Relaxed point defects in LaIrO3 (Pnma)

Each is one defect in a periodic cell, named by the atoms that it adds and removes. Nearby atoms may have rearranged, and its site needn't be the most stable one. Unless it was free, the lattice is the bulk crystal's, which may come from another functional.

One interstitial B atom (BIr16La16O48, net moment 1 μB), relaxed in r2SCAN with the lattice free:
81
Lattice="-0.0341 -0.0533 -10.8612 -5.9532 7.886 -5.4102 0.0216 15.8147 -10.7821" pbc="T T T"
O -4.782 20.272 -23.326
Ir -5.951 19.732 -21.665
La -2.479 17.711 -21.371
O -5.738 21.691 -21.084
O -4.184 16.125 -20.67
O -4.174 19.31 -20.621
O -1.144 16.143 -19.858
O -2.808 13.773 -19.544
La -5.565 17.764 -19.086
Ir -2.993 15.734 -18.93
Ir -2.998 19.708 -18.915
La -0.45 13.862 -18.802
O -3.235 17.718 -18.384
O -4.775 12.182 -17.943
O -4.763 15.291 -17.925
O -4.782 20.124 -17.935
O -1.796 12.231 -17.28
O -1.82 15.41 -17.181
O -0.267 9.844 -16.826
La -3.428 13.739 -16.378
Ir -5.92 7.803 -16.2
La -2.565 9.857 -16.169
Ir -5.971 11.774 -16.248
Ir -5.939 19.719 -16.223
La -2.524 17.748 -16.131
O -5.812 13.742 -15.685
O -5.709 21.674 -15.599
O -4.086 8.263 -15.296
O -4.164 11.438 -15.256
O -4.179 19.298 -15.158
O -4.248 15.876 -15.076
O -1.098 8.255 -14.628
O -1.208 11.477 -14.564
O -0.83 15.939 -14.493
O -2.722 5.909 -14.206
O -3.046 14.007 -13.939
B -3.749 15.307 -13.776
La -5.463 9.796 -13.678
La -5.587 17.753 -13.651
Ir -2.908 7.879 -13.634
Ir -3.016 11.875 -13.555
Ir -3.062 3.969 -13.504
La -0.419 5.846 -13.456
La -0.472 13.855 -13.37
Ir -2.337 16.833 -13.395
O -3.068 9.884 -13.042
O -4.726 7.507 -12.671
O -4.759 15.284 -12.7
O -4.803 12.184 -12.546
O -3.547 18.094 -12.535
O -1.785 7.48 -11.903
O -1.82 4.331 -11.829
O -1.807 12.241 -11.843
O -1.619 15.395 -11.709
O -0.124 1.897 -11.385
O -0.166 9.836 -11.381
La -3.408 5.923 -10.991
La -3.362 13.862 -10.973
Ir -5.888 7.856 -10.911
Ir -0.027 7.821 -10.838
Ir -5.946 11.824 -10.816
La -2.525 9.869 -10.736
O -5.71 13.811 -10.293
O -4.116 8.266 -9.889
O -4.128 11.457 -9.833
O -1.21 8.254 -9.159
O -1.181 3.498 -9.107
O -1.178 11.449 -9.122
O -2.838 5.87 -8.699
La -5.463 9.845 -8.247
Ir -2.978 7.853 -8.137
Ir -2.952 11.853 -8.121
La -0.515 5.799 -8.005
O -3.111 9.849 -7.583
O -4.756 7.444 -7.071
O -1.832 4.259 -6.398
O -1.783 7.45 -6.449
O -0.199 1.965 -5.994
La -3.418 5.885 -5.559
Ir 0.011 7.891 -5.467
O -1.151 3.592 -3.677
